Relaxed structures from a DFT study of Ti(OiPr)4 adsorbed on bare Cu(111)

They can include metastable forms and reference structures, such as a clean host or a free molecule. Learned potentials proposed many of the starting structures, and made any amorphous part.

A slab (C12Cu108H28O4Ti), relaxed in r2SCAN+rVV10 with the first 54 atoms held:
153
Lattice="13.0813 0 0 -6.5407 11.3288 0 0 0 30" pbc="T T F"
Cu 2.907 0 5
Cu 7.267 0 5
Cu 11.628 0 5
Cu 0.727 1.259 5
Cu 5.087 1.259 5
Cu 9.448 1.259 5
Cu -1.454 2.518 5
Cu 2.907 2.518 5
Cu 7.267 2.518 5
Cu 0.727 3.776 5
Cu 5.087 3.776 5
Cu 9.448 3.776 5
Cu -1.454 5.035 5
Cu 2.907 5.035 5
Cu 7.267 5.035 5
Cu -3.634 6.294 5
Cu 0.727 6.294 5
Cu 5.087 6.294 5
Cu -1.454 7.553 5
Cu 2.907 7.553 5
Cu 7.267 7.553 5
Cu -3.634 8.811 5
Cu 0.727 8.811 5
Cu 5.087 8.811 5
Cu -5.814 10.07 5
Cu -1.454 10.07 5
Cu 2.907 10.07 5
Cu 1.454 0 7.056
Cu 5.814 0 7.056
Cu 10.174 0 7.056
Cu -0.727 1.259 7.056
Cu 3.634 1.259 7.056
Cu 7.994 1.259 7.056
Cu 1.454 2.518 7.056
Cu 5.814 2.518 7.056
Cu 10.174 2.518 7.056
Cu -0.727 3.776 7.056
Cu 3.634 3.776 7.056
Cu 7.994 3.776 7.056
Cu -2.907 5.035 7.056
Cu 1.454 5.035 7.056
Cu 5.814 5.035 7.056
Cu -0.727 6.294 7.056
Cu 3.634 6.294 7.056
Cu 7.994 6.294 7.056
Cu -2.907 7.553 7.056
Cu 1.454 7.553 7.056
Cu 5.814 7.553 7.056
Cu -5.087 8.811 7.056
Cu -0.727 8.811 7.056
Cu 3.634 8.811 7.056
Cu -2.907 10.07 7.056
Cu 1.454 10.07 7.056
Cu 5.814 10.07 7.056
Cu 2.174 1.244 9.092
Cu 6.537 1.244 9.098
Cu 10.895 1.246 9.086
Cu 0.004 2.517 9.125
Cu 4.363 2.506 9.086
Cu 8.714 2.502 9.088
Cu -2.181 3.779 9.124
Cu 2.159 3.766 9.12
Cu 6.54 3.762 9.094
Cu 4.36 5.022 9.09
Cu 8.713 5.022 9.093
Cu -2.177 6.268 9.123
Cu 2.171 6.283 9.09
Cu 6.534 6.283 9.099
Cu -0.005 7.539 9.091
Cu 4.353 7.538 9.1
Cu 8.711 7.548 9.087
Cu -2.191 8.802 9.092
Cu 2.172 8.796 9.096
Cu 6.531 8.8 9.099
Cu -4.372 10.061 9.095
Cu -0.009 10.056 9.099
Cu 4.35 10.053 9.095
Cu -2.187 11.316 9.099
Cu 2.171 11.31 9.094
Cu 6.529 11.315 9.091
Cu -0.016 5.006 9.173
Cu 0.721 1.208 11.12
Cu 5.09 1.233 11.139
Cu 9.425 1.235 11.114
Cu 2.936 2.475 11.092
Cu 7.253 2.495 11.143
Cu 11.609 2.482 11.112
Cu 9.407 3.744 11.118
Cu 5.088 3.76 11.127
Cu 2.921 5.043 11.102
Cu 7.25 5.016 11.14
Cu 0.736 6.308 11.128
Cu 5.083 6.28 11.143
Cu 9.401 6.295 11.095
Cu 2.904 7.545 11.144
Cu 7.246 7.542 11.14
Cu -1.454 7.564 11.108
Cu -3.647 8.802 11.13
Cu 0.721 8.804 11.145
Cu 5.074 8.793 11.143
Cu 2.894 10.049 11.135
Cu 7.255 10.046 11.145
Cu -1.463 10.057 11.144
Cu -3.64 11.303 11.141
Cu 0.718 11.307 11.142
Cu 5.074 11.299 11.122
Cu 0.74 3.739 11.264
Cu -1.485 5.021 11.267
H 2.898 3.002 13.146
H 10.887 0.587 13.228
H -3.232 6.42 13.17
O 0.967 3.611 13.406
O -1.698 5.091 13.398
C 2.239 3.275 13.995
H 2.911 5.315 13.953
C -2.656 5.98 14.008
H -1.27 7.623 14.02
H 8.917 1.729 14.153
Ti -0.708 3.732 14.198
C 10.904 0.911 14.289
H 1.696 1.22 14.308
O 11.512 2.188 14.301
H 8.978 4.413 14.281
H 8.982 0.044 14.681
C 2.826 4.494 14.67
C -1.932 7.103 14.718
H 6.219 11.215 14.662
C 9.472 1.016 14.768
C 2.104 2.056 14.881
C 9.458 5.198 14.871
H 3.825 4.268 15.049
H 4.774 10.253 14.985
H -2.653 7.825 15.106
C 5.207 11.252 15.068
H 3.085 1.763 15.262
H 8.68 5.862 15.254
H 2.193 4.815 15.499
H -1.333 6.715 15.545
H 1.448 2.26 15.733
H 9.97 4.739 15.722
H 9.433 1.339 15.812
O -0.427 4.296 15.865
H 11.794 0.2 16.124
H 10.997 2.674 17.148
C -0.661 4.294 17.261
H -0.431 2.17 17.524
H -1.428 5.058 17.455
H 0.977 5.654 17.618
C -1.185 2.94 17.703
H 1.395 3.941 17.8
C 0.619 4.688 17.976
H -1.421 2.953 18.769
H 0.444 4.759 19.051

A slab (C12Cu108H28O4Ti), relaxed in r2SCAN+rVV10 with the first 54 atoms held:
153
Lattice="13.0813 0 0 -6.5407 11.3288 0 0 0 30" pbc="T T F"
Cu 2.907 0 5
Cu 7.267 0 5
Cu 11.628 0 5
Cu 0.727 1.259 5
Cu 5.087 1.259 5
Cu 9.448 1.259 5
Cu -1.454 2.518 5
Cu 2.907 2.518 5
Cu 7.267 2.518 5
Cu 0.727 3.776 5
Cu 5.087 3.776 5
Cu 9.448 3.776 5
Cu -1.454 5.035 5
Cu 2.907 5.035 5
Cu 7.267 5.035 5
Cu -3.634 6.294 5
Cu 0.727 6.294 5
Cu 5.087 6.294 5
Cu -1.454 7.553 5
Cu 2.907 7.553 5
Cu 7.267 7.553 5
Cu -3.634 8.811 5
Cu 0.727 8.811 5
Cu 5.087 8.811 5
Cu -5.814 10.07 5
Cu -1.454 10.07 5
Cu 2.907 10.07 5
Cu 1.454 0 7.056
Cu 5.814 0 7.056
Cu 10.174 0 7.056
Cu -0.727 1.259 7.056
Cu 3.634 1.259 7.056
Cu 7.994 1.259 7.056
Cu 1.454 2.518 7.056
Cu 5.814 2.518 7.056
Cu 10.174 2.518 7.056
Cu -0.727 3.776 7.056
Cu 3.634 3.776 7.056
Cu 7.994 3.776 7.056
Cu -2.907 5.035 7.056
Cu 1.454 5.035 7.056
Cu 5.814 5.035 7.056
Cu -0.727 6.294 7.056
Cu 3.634 6.294 7.056
Cu 7.994 6.294 7.056
Cu -2.907 7.553 7.056
Cu 1.454 7.553 7.056
Cu 5.814 7.553 7.056
Cu -5.087 8.811 7.056
Cu -0.727 8.811 7.056
Cu 3.634 8.811 7.056
Cu -2.907 10.07 7.056
Cu 1.454 10.07 7.056
Cu 5.814 10.07 7.056
Cu 6.54 1.248 9.088
Cu 10.893 1.238 9.09
Cu 2.18 1.261 9.128
Cu 0 2.519 9.129
Cu 4.338 2.507 9.123
Cu 8.717 2.502 9.095
Cu 6.537 3.762 9.095
Cu 10.891 3.761 9.09
Cu 0 5.011 9.122
Cu 4.353 5.022 9.09
Cu 8.713 5.023 9.099
Cu -2.191 6.289 9.088
Cu 2.172 6.281 9.088
Cu 6.537 6.28 9.096
Cu -0.012 7.543 9.093
Cu 4.353 7.541 9.092
Cu 8.71 7.541 9.097
Cu -2.193 8.801 9.095
Cu 2.169 8.803 9.094
Cu 6.531 8.797 9.097
Cu -4.376 10.053 9.089
Cu -0.008 10.059 9.098
Cu 4.352 10.056 9.097
Cu -2.19 11.314 9.09
Cu 2.174 11.315 9.097
Cu 6.533 11.317 9.094
Cu 2.162 3.747 9.165
Cu 0.701 1.218 11.126
Cu 5.109 1.215 11.095
Cu 9.431 1.235 11.141
Cu 7.26 2.498 11.136
Cu 11.589 2.482 11.109
Cu 5.1 3.778 11.121
Cu 9.422 3.754 11.133
Cu -1.506 5.034 11.093
Cu 2.91 5.043 11.115
Cu 7.259 5.02 11.148
Cu 0.719 6.308 11.118
Cu 5.087 6.286 11.124
Cu 9.423 6.282 11.139
Cu -1.469 7.538 11.135
Cu 7.253 7.537 11.142
Cu 2.896 7.551 11.117
Cu -3.648 8.786 11.14
Cu 0.715 8.799 11.145
Cu 5.078 8.799 11.135
Cu -1.462 10.038 11.132
Cu 7.252 10.044 11.141
Cu 2.898 10.052 11.14
Cu -3.648 11.279 11.106
Cu 0.727 11.303 11.139
Cu 5.071 11.304 11.141
Cu 2.917 2.492 11.267
Cu 0.696 3.776 11.266
H 4.652 1.055 13.158
H -1.404 4.613 13.166
H 4.029 6.749 13.22
O 3.146 2.411 13.411
O 0.514 3.95 13.402
C 4.077 1.484 14.004
C -0.731 4.351 14.007
H -3.881 11.198 13.955
H 11.618 2.331 14.064
Ti 2.188 3.796 14.198
H -0.106 6.395 14.231
H 1.997 7.743 14.181
H 5.56 3.005 14.332
O 3.065 5.331 14.298
C 3.784 6.548 14.284
H 5.677 5.579 14.619
C 3.32 0.361 14.675
C -1.341 3.179 14.744
H 3.435 8.627 14.695
C -0.534 5.598 14.843
C 2.905 7.676 14.783
C 5.054 2.218 14.897
C 5.086 6.394 15.042
H 5.668 7.314 14.958
H 10.756 3.451 15.131
H -2.522 10.943 15.06
H -1.494 5.942 15.231
H 5.811 1.525 15.27
H 2.717 0.744 15.501
H -0.703 2.871 15.576
H 0.132 5.406 15.69
H 4.541 2.666 15.753
H 2.63 7.522 15.83
O 1.848 3.278 15.87
H 4.899 6.19 16.099
H 2.484 5.525 17.129
C 1.74 3.504 17.264
H 0.703 3.818 17.455
H 3.719 4.318 17.508
H 1.322 1.42 17.643
C 2.683 4.612 17.691
H 3.027 1.868 17.822
C 2.001 2.199 17.994
H 2.565 4.823 18.756
H 1.855 2.33 19.067

A slab (C12Cu108H28O4Ti), relaxed in r2SCAN+rVV10 with the first 54 atoms held:
153
Lattice="13.0813 0 0 -6.5407 11.3288 0 0 0 30" pbc="T T F"
Cu 2.907 0 5
Cu 7.267 0 5
Cu 11.628 0 5
Cu 0.727 1.259 5
Cu 5.087 1.259 5
Cu 9.448 1.259 5
Cu -1.454 2.518 5
Cu 2.907 2.518 5
Cu 7.267 2.518 5
Cu 0.727 3.776 5
Cu 5.087 3.776 5
Cu 9.448 3.776 5
Cu -1.454 5.035 5
Cu 2.907 5.035 5
Cu 7.267 5.035 5
Cu -3.634 6.294 5
Cu 0.727 6.294 5
Cu 5.087 6.294 5
Cu -1.454 7.553 5
Cu 2.907 7.553 5
Cu 7.267 7.553 5
Cu -3.634 8.811 5
Cu 0.727 8.811 5
Cu 5.087 8.811 5
Cu -5.814 10.07 5
Cu -1.454 10.07 5
Cu 2.907 10.07 5
Cu 1.454 0 7.056
Cu 5.814 0 7.056
Cu 10.174 0 7.056
Cu -0.727 1.259 7.056
Cu 3.634 1.259 7.056
Cu 7.994 1.259 7.056
Cu 1.454 2.518 7.056
Cu 5.814 2.518 7.056
Cu 10.174 2.518 7.056
Cu -0.727 3.776 7.056
Cu 3.634 3.776 7.056
Cu 7.994 3.776 7.056
Cu -2.907 5.035 7.056
Cu 1.454 5.035 7.056
Cu 5.814 5.035 7.056
Cu -0.727 6.294 7.056
Cu 3.634 6.294 7.056
Cu 7.994 6.294 7.056
Cu -2.907 7.553 7.056
Cu 1.454 7.553 7.056
Cu 5.814 7.553 7.056
Cu -5.087 8.811 7.056
Cu -0.727 8.811 7.056
Cu 3.634 8.811 7.056
Cu -2.907 10.07 7.056
Cu 1.454 10.07 7.056
Cu 5.814 10.07 7.056
Cu 2.171 1.244 9.099
Cu 6.525 1.236 9.084
Cu 10.892 1.251 9.095
Cu -0.006 2.506 9.099
Cu 4.35 2.496 9.088
Cu 8.713 2.505 9.087
Cu 2.174 3.761 9.1
Cu 6.539 3.775 9.112
Cu 10.895 3.762 9.088
Cu 0 5.023 9.09
Cu 4.352 5.02 9.087
Cu -2.201 6.279 9.114
Cu 2.179 6.279 9.095
Cu 0.004 7.537 9.085
Cu 4.354 7.538 9.088
Cu -2.187 8.798 9.088
Cu 2.176 8.799 9.097
Cu 6.542 8.786 9.113
Cu -4.367 10.059 9.086
Cu -0.008 10.053 9.096
Cu 4.35 10.066 9.086
Cu -2.191 11.311 9.094
Cu 2.169 11.317 9.097
Cu 6.529 11.322 9.088
Cu 8.707 5.034 9.157
Cu 6.547 6.278 9.157
Cu 8.707 7.528 9.156
Cu 0.716 1.245 11.143
Cu 5.07 1.232 11.131
Cu 9.439 1.228 11.139
Cu 2.891 2.493 11.143
Cu 7.256 2.456 11.085
Cu 11.625 2.489 11.144
Cu 5.042 3.744 11.101
Cu 9.462 3.72 11.114
Cu 0.722 3.753 11.144
Cu -1.438 4.991 11.105
Cu 2.886 5.011 11.145
Cu 0.724 6.271 11.131
Cu 5.034 6.268 11.116
Cu 2.886 7.534 11.141
Cu -1.428 7.554 11.089
Cu -3.626 8.833 11.114
Cu 0.725 8.795 11.139
Cu 5.041 8.811 11.09
Cu -5.816 10.086 11.101
Cu -1.456 10.059 11.141
Cu 2.888 10.057 11.14
Cu -3.641 11.321 11.146
Cu 0.713 11.299 11.139
Cu 5.074 11.317 11.129
Cu 7.248 4.982 11.24
Cu -3.611 6.28 11.241
Cu 7.238 7.556 11.239
H 6.469 2.834 13.216
H -1.434 6.969 13.213
H 5.65 9.184 13.182
O 7.224 4.709 13.443
O -3.371 6.386 13.45
O 7.018 7.7 13.45
H 8.812 2.653 13.939
C 6.112 8.649 14.035
H -2.748 8.901 13.991
C 6.825 3.465 14.05
Ti 7.982 6.261 14.059
C -2.145 6.838 14.051
H 4.492 7.243 14.111
H -5.45 10.157 14.207
H 4.837 4.18 14.444
H -1.493 4.821 14.408
C 8.024 2.796 14.684
C -2.353 8.182 14.715
C 5.016 7.924 14.786
C 6.897 9.658 14.844
C 5.66 3.709 14.986
C -1.603 5.757 14.96
H 7.746 1.814 15.073
H -1.403 8.567 15.09
H 4.289 8.641 15.175
H -0.623 6.048 15.345
H 6.227 10.416 15.255
H 5.305 2.761 15.395
H 8.416 3.401 15.505
H 5.426 7.352 15.621
H -3.052 8.101 15.552
H 7.424 9.169 15.668
H 5.958 4.359 15.813
H -2.277 5.594 15.806
O 8.013 6.256 15.833
C 8.247 6.352 17.23
H 9.414 4.528 17.307
H -3.958 7.001 17.362
H 6.836 7.974 17.498
H 7.694 4.317 17.678
C 8.554 4.979 17.801
H 6.164 6.36 17.782
C 7.048 6.988 17.91
H 8.773 5.064 18.867
H 7.242 7.096 18.979

The free adsorbate (C12H28O4Ti), relaxed in r2SCAN+rVV10:
45
C12H28O4Ti
Ti -0.287 -0.069 -0.785
C 0.23 -3.49 -0.987
C -1.103 -2.91 -1.433
C -2.217 -3.21 -0.444
O -0.998 -1.513 -1.618
H 1.018 -3.223 -1.693
H 0.502 -3.096 -0.004
H 0.176 -4.578 -0.918
H -1.366 -3.337 -2.41
H -1.977 -2.772 0.528
H -3.158 -2.781 -0.79
H -2.348 -4.287 -0.321
C 2.801 1.707 -1.651
C 2.796 0.246 -1.236
C 3.786 -0.041 -0.119
O 1.508 -0.133 -0.808
H 2.043 1.892 -2.413
H 2.584 2.34 -0.787
H 3.777 1.991 -2.051
H 3.05 -0.375 -2.106
H 3.749 -1.094 0.161
H 4.803 0.201 -0.432
H 3.54 0.561 0.759
C 0.575 -1.164 2.609
C -0.203 0.088 2.244
C -1.321 0.388 3.228
O -0.769 -0.061 0.954
H 1.037 -1.059 3.593
H -0.096 -2.026 2.632
H 1.359 -1.349 1.874
H 0.491 0.941 2.218
H -2.023 -0.447 3.257
H -1.865 1.284 2.927
H -0.92 0.544 4.231
C -0.722 3.413 -0.256
C -1.537 2.647 -1.286
C -2.956 2.382 -0.809
O -0.906 1.421 -1.599
H -1.174 4.384 -0.045
H 0.295 3.574 -0.616
H -0.677 2.844 0.677
H -1.573 3.228 -2.217
H -3.482 3.319 -0.617
H -3.51 1.818 -1.559
H -2.931 1.8 0.116

A slab (C12Cu108H28O4Ti), relaxed in rev-vdW-DF2 with the first 54 atoms held:
153
Lattice="13.2553 0 0 -6.6277 11.4794 0 0 0 30.399" pbc="T T F"
Cu 2.946 0 5.066
Cu 7.364 0 5.066
Cu 11.783 0 5.066
Cu 0.737 1.276 5.066
Cu 5.155 1.276 5.066
Cu 9.574 1.276 5.066
Cu -1.473 2.551 5.066
Cu 2.946 2.551 5.066
Cu 7.364 2.551 5.066
Cu 0.737 3.826 5.066
Cu 5.155 3.826 5.066
Cu 9.574 3.826 5.066
Cu -1.473 5.102 5.066
Cu 2.946 5.102 5.066
Cu 7.364 5.102 5.066
Cu -3.682 6.378 5.066
Cu 0.737 6.378 5.066
Cu 5.155 6.378 5.066
Cu -1.473 7.654 5.066
Cu 2.946 7.654 5.066
Cu 7.364 7.654 5.066
Cu -3.682 8.928 5.066
Cu 0.737 8.928 5.066
Cu 5.155 8.928 5.066
Cu -5.891 10.204 5.066
Cu -1.473 10.204 5.066
Cu 2.946 10.204 5.066
Cu 1.473 0 7.15
Cu 5.891 0 7.15
Cu 10.309 0 7.15
Cu -0.737 1.276 7.15
Cu 3.682 1.276 7.15
Cu 8.1 1.276 7.15
Cu 1.473 2.551 7.15
Cu 5.891 2.551 7.15
Cu 10.309 2.551 7.15
Cu -0.737 3.826 7.15
Cu 3.682 3.826 7.15
Cu 8.1 3.826 7.15
Cu -2.946 5.102 7.15
Cu 1.473 5.102 7.15
Cu 5.891 5.102 7.15
Cu -0.737 6.378 7.15
Cu 3.682 6.378 7.15
Cu 8.1 6.378 7.15
Cu -2.946 7.654 7.15
Cu 1.473 7.654 7.15
Cu 5.891 7.654 7.15
Cu -5.155 8.928 7.15
Cu -0.737 8.928 7.15
Cu 3.682 8.928 7.15
Cu -2.946 10.204 7.15
Cu 1.473 10.204 7.15
Cu 5.891 10.204 7.15
Cu 6.61 1.25 9.204
Cu 2.198 1.259 9.219
Cu 11.035 1.263 9.215
Cu -0.009 2.535 9.219
Cu 4.406 2.528 9.21
Cu 8.827 2.535 9.207
Cu 2.2 3.808 9.22
Cu 6.623 3.822 9.23
Cu 11.038 3.809 9.209
Cu -0.004 5.086 9.211
Cu 4.407 5.083 9.207
Cu -2.231 6.359 9.229
Cu 2.204 6.358 9.215
Cu 0.002 7.635 9.204
Cu 4.409 7.634 9.208
Cu -2.219 8.912 9.206
Cu 2.203 8.913 9.216
Cu 6.626 8.901 9.229
Cu -4.428 10.191 9.206
Cu -0.01 10.183 9.216
Cu 4.406 10.196 9.205
Cu -2.223 11.46 9.214
Cu 2.196 11.464 9.216
Cu 6.614 11.468 9.21
Cu 8.822 5.096 9.268
Cu 6.63 6.359 9.269
Cu 8.82 7.626 9.265
Cu 7.347 2.49 11.236
Cu -1.454 7.646 11.234
Cu 5.11 8.92 11.237
Cu 5.135 1.245 11.284
Cu 9.56 1.242 11.288
Cu 0.721 1.254 11.293
Cu 2.927 2.522 11.293
Cu 11.774 2.518 11.294
Cu 0.726 3.798 11.293
Cu 5.114 3.792 11.257
Cu 9.579 3.773 11.267
Cu -1.468 5.058 11.261
Cu 2.923 5.073 11.295
Cu 0.729 6.348 11.282
Cu 5.107 6.344 11.267
Cu 2.923 7.627 11.289
Cu -3.686 8.938 11.261
Cu 0.731 8.906 11.289
Cu -1.482 10.187 11.287
Cu 2.924 10.184 11.29
Cu 7.355 10.206 11.256
Cu 0.719 11.445 11.29
Cu -3.695 11.463 11.295
Cu 5.138 11.461 11.281
Cu 7.346 5.051 11.379
Cu -3.671 6.36 11.375
Cu 7.334 7.644 11.377
H 6.703 2.881 13.427
H -1.571 7.316 13.375
H 5.599 9.127 13.379
O 7.407 4.772 13.732
O -3.434 6.553 13.735
O 7.07 7.754 13.735
H 9.056 2.738 14.187
H -3.019 9.144 14.205
C 7.034 3.498 14.293
Ti 8.098 6.358 14.35
C -2.226 7.132 14.26
H 4.555 7.106 14.327
C 6.073 8.643 14.266
H -5.778 10.274 14.465
H -1.357 5.184 14.611
H 5.013 4.154 14.697
C 8.243 2.828 14.924
C -2.512 8.473 14.916
C 4.997 7.858 14.999
C 6.744 9.734 15.084
C 5.848 3.672 15.228
C -1.522 6.126 15.155
H -1.569 8.953 15.221
H 7.978 1.815 15.262
H 4.193 8.535 15.326
H 5.995 10.458 15.44
H -0.543 6.52 15.469
H 5.505 2.691 15.589
H 8.607 3.404 15.788
H -3.148 8.352 15.808
H 5.41 7.349 15.883
H 7.266 9.308 15.955
H 6.123 4.291 16.096
H -2.121 5.917 16.055
O 8.131 6.369 16.129
H 9.716 4.766 17.543
C 8.389 6.489 17.523
H -4.043 7.22 17.635
H 6.848 7.996 17.826
H 8.029 4.405 18.002
C 8.838 5.145 18.083
H 6.312 6.318 18.119
C 7.15 7.022 18.233
H 9.105 5.252 19.145
H 7.357 7.144 19.306

A slab (C12Cu108H28O4Ti), relaxed in vdW-DF2 with the first 54 atoms held:
153
Lattice="13.7917 0 0 -6.8958 11.9439 0 0 0 31.629" pbc="T T F"
Cu 3.065 0 5.271
Cu 7.662 0 5.271
Cu 12.259 0 5.271
Cu 0.766 1.327 5.271
Cu 5.363 1.327 5.271
Cu 9.961 1.327 5.271
Cu -1.533 2.655 5.271
Cu 3.065 2.655 5.271
Cu 7.662 2.655 5.271
Cu 0.767 3.981 5.271
Cu 5.363 3.981 5.271
Cu 9.961 3.981 5.271
Cu -1.533 5.308 5.271
Cu 3.065 5.308 5.271
Cu 7.662 5.308 5.271
Cu -3.831 6.636 5.271
Cu 0.766 6.636 5.271
Cu 5.363 6.636 5.271
Cu -1.533 7.963 5.271
Cu 3.065 7.963 5.271
Cu 7.662 7.963 5.271
Cu -3.831 9.289 5.271
Cu 0.767 9.289 5.271
Cu 5.363 9.289 5.271
Cu -6.13 10.617 5.271
Cu -1.533 10.617 5.271
Cu 3.065 10.617 5.271
Cu 1.533 0 7.439
Cu 6.13 0 7.439
Cu 10.726 0 7.439
Cu -0.766 1.327 7.439
Cu 3.831 1.327 7.439
Cu 8.428 1.327 7.439
Cu 1.533 2.655 7.439
Cu 6.13 2.655 7.439
Cu 10.726 2.655 7.439
Cu -0.766 3.981 7.439
Cu 3.831 3.981 7.439
Cu 8.428 3.981 7.439
Cu -3.065 5.308 7.439
Cu 1.533 5.308 7.439
Cu 6.13 5.308 7.439
Cu -0.767 6.636 7.439
Cu 3.831 6.636 7.439
Cu 8.428 6.636 7.439
Cu -3.065 7.963 7.439
Cu 1.533 7.963 7.439
Cu 6.13 7.963 7.439
Cu -5.363 9.289 7.439
Cu -0.767 9.289 7.439
Cu 3.831 9.289 7.439
Cu -3.065 10.617 7.439
Cu 1.533 10.617 7.439
Cu 6.13 10.617 7.439
Cu 2.281 1.299 9.592
Cu 6.873 1.292 9.58
Cu 11.476 1.303 9.586
Cu -0.015 2.627 9.59
Cu 4.579 2.622 9.586
Cu 9.178 2.625 9.581
Cu 2.283 3.952 9.591
Cu 6.88 3.959 9.597
Cu 11.481 3.952 9.579
Cu -0.011 5.28 9.585
Cu 4.579 5.277 9.581
Cu 9.173 5.282 9.606
Cu -2.318 6.606 9.588
Cu 2.285 6.606 9.587
Cu 6.887 6.608 9.62
Cu -0.008 7.934 9.582
Cu 4.58 7.933 9.579
Cu 9.172 7.932 9.611
Cu -2.315 9.262 9.582
Cu 2.284 9.263 9.588
Cu 6.885 9.255 9.597
Cu -4.613 10.592 9.581
Cu -0.017 10.586 9.589
Cu 4.578 10.598 9.578
Cu -2.317 11.914 9.589
Cu 2.279 11.916 9.588
Cu 6.877 11.92 9.583
Cu 9.939 1.28 11.749
Cu 7.634 2.585 11.711
Cu 5.324 3.933 11.736
Cu 9.954 3.924 11.724
Cu -1.544 5.256 11.732
Cu 0.746 6.591 11.749
Cu 5.317 6.587 11.729
Cu -1.539 7.929 11.716
Cu -3.851 9.266 11.733
Cu 5.317 9.264 11.702
Cu 7.642 10.594 11.727
Cu 5.338 11.908 11.746
Cu 0.741 1.288 11.755
Cu 5.335 1.281 11.751
Cu 3.038 2.61 11.756
Cu 12.239 2.609 11.755
Cu 0.744 3.938 11.755
Cu 7.637 5.25 11.789
Cu 3.035 5.264 11.757
Cu 9.95 6.593 11.757
Cu 3.035 7.921 11.75
Cu 7.631 7.928 11.804
Cu 0.747 9.248 11.753
Cu -1.555 10.577 11.754
Cu 3.035 10.579 11.752
Cu -3.854 11.905 11.759
Cu 0.74 11.894 11.753
H 5.903 9.353 14.11
H 7.498 3.005 14.152
H -1.855 7.708 14.15
O 7.326 7.945 14.528
O 7.831 4.973 14.595
O -3.64 6.898 14.728
H 9.862 3.254 14.89
H 4.751 7.311 14.917
C 6.286 8.843 15.006
C 7.724 3.598 15.051
H -1.447 5.446 15.093
C -2.343 7.421 15.095
Ti 8.41 6.613 15.247
H -3.106 9.424 15.438
H 7.699 10.433 15.426
C 9.064 3.115 15.624
H 5.627 3.819 15.557
C 5.136 8.043 15.632
C -1.512 6.313 15.754
H 9.008 2.051 15.871
H 4.317 8.714 15.908
C 6.894 9.9 15.937
C 6.548 3.463 16.027
H -0.497 6.669 15.955
C -2.497 8.68 15.958
H -1.517 9.121 16.161
H 6.131 10.626 16.231
H 6.409 2.416 16.31
H 9.321 3.67 16.532
H 5.47 7.513 16.528
H -1.967 6 16.698
H 7.299 9.434 16.84
H 6.729 4.05 16.932
H -2.973 8.439 16.913
O 8.3 6.65 17.049
H 10.277 5.572 18.491
C 8.476 6.793 18.473
H 9.023 7.731 18.632
H 6.534 7.734 18.752
H 8.789 4.677 18.852
C 9.315 5.622 19.005
H 6.526 5.973 18.96
C 7.098 6.886 19.144
H 9.501 5.747 20.075
H 7.212 7.016 20.223
